Relaxed structures from a DFT study of C on O's site next to Ti on Hf's site in HfO2 (P21/c); at a 3-fold site of O

They can include metastable forms, forms that only their symmetry keeps from distorting, and reference structures, such as a clean host or a free molecule. Many lattices were held, and may come from another functional. Learned potentials proposed many of the starting structures, and made any amorphous part.

A supercell with the defect (1 C, 31 Hf, 63 O and 1 Ti atoms, charge +2), relaxed in r2SCAN:
96
Lattice="1.7293 0 -10.4475 9.3624 0 5.2101 -5.1136 -10.3633 0.0068" pbc="T T T"
Hf 0.372 -2.408 -9.364
Ti -2.857 -10.25 -8.985
C -1.145 -9.281 -8.861
O 4.299 -0.353 -8.841
O -0.81 -6.148 -8.587
O 1.181 -9.004 -7.883
O 1.039 -3.839 -7.935
O 1.567 -6.487 -7.713
O 1.556 -1.322 -7.714
O -1.522 -9.167 -7.42
O 3.364 -4.303 -7.018
Hf 5.08 -5.372 -6.766
Hf -0.029 -5.396 -6.733
Hf 5.146 -0.172 -6.72
Hf 2.236 -7.979 -6.29
Hf 2.184 -2.796 -6.309
Hf 7.29 -2.824 -6.331
O 3.883 -1.614 -6.095
O 3.956 -6.911 -6.043
O -1.249 -6.83 -5.956
O 0.64 -9.108 -5.327
O 5.828 -9.1 -5.316
O 0.624 -3.926 -5.322
O 5.717 -3.921 -5.349
O 6.256 -6.456 -5.121
O 1.108 -6.448 -5.103
O 1.098 -1.25 -5.107
O 6.232 -1.253 -5.136
O -2.099 -8.775 -4.57
O 2.957 -8.64 -4.407
O 8.038 -3.49 -4.449
O 2.933 -3.432 -4.424
Hf -0.455 -7.56 -4.134
Hf 4.66 -7.537 -4.135
Hf -0.456 -2.399 -4.131
Hf 4.656 -2.365 -4.144
Hf -3.35 -10.158 -3.702
Hf 1.768 -10.151 -3.687
Hf 1.744 -4.956 -3.695
Hf 6.871 -4.977 -3.702
O 3.478 -6.028 -3.435
O 3.475 -0.874 -3.408
O 8.607 -0.869 -3.432
O -1.703 -6.165 -3.326
O 5.303 -9.053 -2.736
O 0.186 -9.032 -2.716
O 0.155 -3.874 -2.707
O 5.298 -3.843 -2.732
O 0.665 -6.516 -2.497
O 5.772 -6.515 -2.52
O 0.685 -1.352 -2.504
O 5.795 -1.334 -2.52
O -2.619 -9.462 -1.783
O 2.492 -9.508 -1.796
O 2.481 -4.31 -1.783
O 7.622 -4.302 -1.839
Hf -0.913 -5.445 -1.488
Hf 4.202 -5.384 -1.543
Hf 4.222 -0.204 -1.53
Hf 9.319 -0.223 -1.517
Hf 1.316 -7.99 -1.095
Hf 6.422 -7.935 -1.104
Hf 1.308 -2.801 -1.089
Hf 6.445 -2.804 -1.11
O 3.05 -6.913 -0.834
O 3.044 -1.723 -0.815
O 8.16 -1.737 -0.815
O -2.121 -6.982 -0.671
O -0.25 -9.105 -0.086
O 4.883 -9.085 -0.135
O -0.238 -3.938 -0.099
O 4.831 -3.891 -0.103
O 0.254 -6.437 0.117
O 5.372 -6.428 0.079
O 0.184 -1.253 0.102
O 5.376 -1.249 0.094
O 2.068 -8.633 0.806
O 7.187 -3.498 0.785
O 2.024 -3.32 0.884
Hf 3.823 -2.397 1.013
Hf 3.775 -7.55 1.054
Hf -1.245 -7.555 1.169
Hf 0.921 -10.141 1.52
Hf 6.021 -4.973 1.524
Hf 0.896 -4.937 1.53
O 2.631 -5.998 1.765
O 7.721 -0.895 1.799
O 4.433 -9.034 2.471
O 4.454 -3.848 2.478
O 4.909 -6.536 2.696
O 4.792 -1.328 2.678
O 1.68 -9.506 3.437
O 6.735 -4.355 3.427
Hf 8.471 -0.239 3.669
Hf 5.52 -7.948 4.054
O 7.274 -1.747 4.382

A supercell with the defect (1 C, 31 Hf, 63 O and 1 Ti atoms, charge +2), relaxed in HSE06:
96
Lattice="1.7293 0 -10.4475 9.3624 0 5.2101 -5.1136 -10.3633 0.0068" pbc="T T T"
Hf 0.367 -2.407 -9.365
Ti -2.855 -10.247 -8.981
C -1.159 -9.28 -8.825
O 4.275 -0.328 -8.824
O -0.815 -6.154 -8.572
O 1.188 -9.009 -7.888
O 1.05 -3.84 -7.943
O 1.554 -6.489 -7.706
O 1.546 -1.318 -7.707
O -1.517 -9.16 -7.404
O 3.372 -4.289 -7.034
Hf 5.073 -5.375 -6.767
Hf -0.034 -5.397 -6.732
Hf 5.144 -0.176 -6.714
Hf 2.239 -7.983 -6.29
Hf 2.187 -2.795 -6.309
Hf 7.294 -2.83 -6.331
O 3.877 -1.606 -6.08
O 3.945 -6.897 -6.026
O -1.259 -6.814 -5.939
O 5.726 -3.92 -5.359
O 0.65 -9.109 -5.332
O 5.849 -9.1 -5.321
O 0.634 -3.924 -5.329
O 6.246 -6.458 -5.118
O 1.098 -6.45 -5.095
O 6.221 -1.255 -5.132
O 1.088 -1.25 -5.099
O -2.097 -8.776 -4.573
O 8.048 -3.506 -4.468
O 2.97 -8.659 -4.427
O 2.942 -3.445 -4.439
Hf -0.458 -7.561 -4.132
Hf 4.658 -7.537 -4.135
Hf -0.46 -2.399 -4.13
Hf 4.652 -2.365 -4.145
Hf -3.345 -10.156 -3.702
Hf 1.773 -10.151 -3.685
Hf 1.748 -4.955 -3.695
Hf 6.875 -4.977 -3.704
O 3.467 -6.045 -3.419
O 3.467 -0.885 -3.395
O 8.596 -0.886 -3.414
O -1.707 -6.179 -3.308
O 5.31 -9.051 -2.741
O 0.196 -9.034 -2.72
O 0.167 -3.876 -2.714
O 5.31 -3.845 -2.742
O 0.656 -6.515 -2.488
O 5.762 -6.512 -2.515
O 0.675 -1.35 -2.497
O 5.785 -1.333 -2.516
O 7.634 -4.287 -1.857
O -2.613 -9.452 -1.794
O 2.503 -9.492 -1.813
O 2.492 -4.294 -1.802
Hf -0.913 -5.448 -1.484
Hf 4.195 -5.387 -1.549
Hf 4.216 -0.205 -1.529
Hf 9.317 -0.221 -1.517
Hf 1.318 -7.992 -1.093
Hf 6.422 -7.927 -1.098
Hf 1.313 -2.8 -1.087
Hf 6.456 -2.803 -1.115
O 3.038 -6.897 -0.816
O 3.038 -1.71 -0.795
O 8.151 -1.721 -0.798
O -2.129 -6.978 -0.658
O -0.243 -9.106 -0.089
O 4.892 -9.082 -0.14
O -0.226 -3.938 -0.105
O 4.845 -3.891 -0.115
O 0.24 -6.44 0.126
O 5.361 -6.431 0.085
O 0.171 -1.258 0.108
O 5.372 -1.253 0.097
O 2.079 -8.653 0.787
O 7.197 -3.514 0.766
O 2.04 -3.343 0.866
Hf 3.84 -2.422 1.001
Hf 3.769 -7.551 1.053
Hf -1.254 -7.556 1.174
Hf 0.924 -10.141 1.519
Hf 6.035 -4.979 1.525
Hf 0.898 -4.937 1.531
O 2.617 -6.02 1.785
O 7.708 -0.914 1.818
O 4.443 -9.036 2.464
O 4.471 -3.862 2.469
O 4.899 -6.536 2.701
O 4.769 -1.338 2.677
O 1.692 -9.491 3.417
O 6.748 -4.344 3.412
Hf 8.467 -0.243 3.67
Hf 5.522 -7.946 4.047
O 7.259 -1.731 4.399

A supercell with the defect (1 C, 31 Hf, 63 O and 1 Ti atoms, charge +2), relaxed in PBEsol:
96
Lattice="1.7293 0 -10.4475 9.3624 0 5.2101 -5.1136 -10.3633 0.0068" pbc="T T T"
Hf 0.376 -2.402 -9.362
Ti -2.861 -10.247 -8.984
C -1.138 -9.278 -8.863
O 4.296 -0.347 -8.843
O -0.812 -6.145 -8.588
O 1.174 -9.006 -7.88
O 1.041 -3.838 -7.933
O 1.567 -6.489 -7.713
O 1.558 -1.322 -7.717
O -1.522 -9.162 -7.432
O 3.368 -4.303 -7.02
Hf 5.084 -5.379 -6.764
Hf -0.028 -5.402 -6.733
Hf 5.145 -0.177 -6.719
Hf 2.232 -7.984 -6.289
Hf 2.182 -2.802 -6.309
Hf 7.288 -2.828 -6.331
O 3.88 -1.616 -6.091
O 3.952 -6.911 -6.04
O -1.25 -6.833 -5.958
O 0.639 -9.11 -5.324
O 5.825 -9.103 -5.313
O 0.623 -3.928 -5.321
O 5.718 -3.922 -5.346
O 6.254 -6.455 -5.124
O 1.106 -6.448 -5.104
O 6.231 -1.253 -5.138
O 1.097 -1.25 -5.109
O -2.097 -8.774 -4.572
O 2.958 -8.641 -4.408
O 8.04 -3.488 -4.449
O 2.935 -3.434 -4.425
Hf -0.454 -7.556 -4.133
Hf 4.661 -7.533 -4.135
Hf -0.454 -2.394 -4.13
Hf 4.658 -2.359 -4.145
Hf -3.352 -10.152 -3.702
Hf 1.764 -10.146 -3.687
Hf 1.742 -4.951 -3.695
Hf 6.868 -4.97 -3.703
O 3.475 -6.029 -3.432
O 3.473 -0.873 -3.408
O 8.605 -0.869 -3.43
O -1.703 -6.162 -3.328
O 5.303 -9.052 -2.737
O 0.187 -9.031 -2.714
O 0.156 -3.873 -2.704
O 5.299 -3.842 -2.731
O 0.664 -6.517 -2.498
O 5.771 -6.515 -2.522
O 0.684 -1.352 -2.506
O 5.793 -1.335 -2.522
O -2.617 -9.463 -1.786
O 2.495 -9.508 -1.797
O 2.484 -4.309 -1.787
O 7.624 -4.303 -1.839
Hf -0.911 -5.451 -1.486
Hf 4.204 -5.39 -1.544
Hf 4.223 -0.208 -1.529
Hf 9.32 -0.228 -1.518
Hf 1.312 -7.994 -1.094
Hf 6.419 -7.939 -1.105
Hf 1.305 -2.807 -1.09
Hf 6.443 -2.808 -1.111
O 3.048 -6.913 -0.832
O 3.041 -1.723 -0.815
O 8.158 -1.737 -0.814
O -2.122 -6.98 -0.672
O -0.25 -9.106 -0.084
O 4.884 -9.086 -0.134
O -0.239 -3.939 -0.098
O 4.832 -3.891 -0.101
O 0.255 -6.437 0.116
O 5.372 -6.428 0.076
O 0.186 -1.252 0.103
O 5.375 -1.248 0.091
O 2.07 -8.633 0.805
O 7.189 -3.496 0.783
O 2.026 -3.324 0.879
Hf 3.826 -2.397 1.01
Hf 3.777 -7.546 1.055
Hf -1.247 -7.552 1.17
Hf 0.917 -10.136 1.52
Hf 6.02 -4.968 1.524
Hf 0.894 -4.934 1.53
O 2.63 -6 1.769
O 7.717 -0.896 1.801
O 4.433 -9.034 2.474
O 4.454 -3.849 2.48
O 4.911 -6.539 2.696
O 4.789 -1.33 2.677
O 1.68 -9.505 3.433
O 6.736 -4.354 3.426
Hf 8.471 -0.243 3.67
Hf 5.519 -7.956 4.06
O 7.273 -1.746 4.385

A supercell with the defect (1 C, 31 Hf, 63 O and 1 Ti atoms, charge +2), relaxed in RPBE:
96
Lattice="1.7293 0 -10.4475 9.3624 0 5.2101 -5.1136 -10.3633 0.0068" pbc="T T T"
Hf 0.381 -2.404 -9.362
Ti -2.854 -10.242 -8.988
C -1.134 -9.27 -8.904
O 4.318 -0.344 -8.89
O -0.802 -6.131 -8.611
O 1.167 -8.998 -7.878
O 1.024 -3.834 -7.925
O 1.584 -6.486 -7.721
O 1.579 -1.319 -7.721
O -1.536 -9.176 -7.454
O 3.348 -4.332 -6.986
Hf 5.088 -5.374 -6.763
Hf -0.026 -5.398 -6.734
Hf 5.143 -0.169 -6.728
Hf 2.232 -7.976 -6.289
Hf 2.18 -2.797 -6.308
Hf 7.287 -2.819 -6.329
O 3.981 -6.947 -6.077
O 3.89 -1.626 -6.12
O -1.235 -6.856 -5.982
O 0.624 -9.112 -5.324
O 5.806 -9.099 -5.304
O 0.609 -3.932 -5.313
O 5.702 -3.924 -5.338
O 6.271 -6.454 -5.122
O 1.12 -6.444 -5.112
O 1.111 -1.247 -5.115
O 6.244 -1.249 -5.145
O -2.103 -8.774 -4.565
O 2.93 -8.603 -4.372
O 8.02 -3.455 -4.415
O 2.915 -3.406 -4.395
Hf -0.453 -7.561 -4.137
Hf 4.659 -7.535 -4.132
Hf -0.454 -2.399 -4.13
Hf 4.658 -2.362 -4.144
Hf -3.355 -10.158 -3.699
Hf 1.763 -10.151 -3.688
Hf 1.74 -4.956 -3.692
Hf 6.865 -4.972 -3.7
O 3.496 -5.994 -3.465
O 8.631 -0.833 -3.466
O 3.489 -0.854 -3.428
O -1.695 -6.148 -3.349
O 0.172 -9.029 -2.71
O 5.288 -9.049 -2.726
O 0.137 -3.872 -2.697
O 5.281 -3.837 -2.72
O 0.678 -6.519 -2.507
O 5.782 -6.516 -2.525
O 0.699 -1.356 -2.511
O 5.809 -1.338 -2.528
O -2.632 -9.484 -1.76
O 2.469 -9.544 -1.761
O 7.601 -4.331 -1.807
O 2.456 -4.343 -1.747
Hf -0.912 -5.444 -1.489
Hf 4.204 -5.384 -1.539
Hf 4.225 -0.206 -1.529
Hf 9.321 -0.225 -1.518
Hf 1.313 -7.99 -1.095
Hf 6.416 -7.94 -1.106
Hf 1.302 -2.802 -1.087
Hf 6.438 -2.805 -1.106
O 3.074 -6.95 -0.867
O 3.061 -1.755 -0.846
O 8.181 -1.771 -0.848
O -2.107 -6.994 -0.692
O -0.26 -9.108 -0.082
O 4.869 -9.09 -0.123
O -0.253 -3.941 -0.089
O 4.814 -3.898 -0.09
O 0.271 -6.432 0.108
O 5.388 -6.427 0.073
O 0.202 -1.244 0.095
O 5.387 -1.246 0.089
O 2.045 -8.595 0.844
O 7.168 -3.47 0.817
O 1.994 -3.276 0.924
Hf 3.813 -2.39 1.019
Hf 3.778 -7.55 1.057
Hf -1.243 -7.554 1.161
Hf 0.915 -10.14 1.521
Hf 6.012 -4.97 1.527
Hf 0.897 -4.936 1.531
O 2.659 -5.957 1.729
O 7.743 -0.86 1.766
O 4.419 -9.033 2.484
O 4.437 -3.837 2.489
O 4.923 -6.543 2.693
O 4.804 -1.324 2.673
O 1.651 -9.544 3.475
O 6.711 -4.382 3.459
Hf 8.473 -0.236 3.67
Hf 5.521 -7.957 4.071
O 7.299 -1.78 4.349
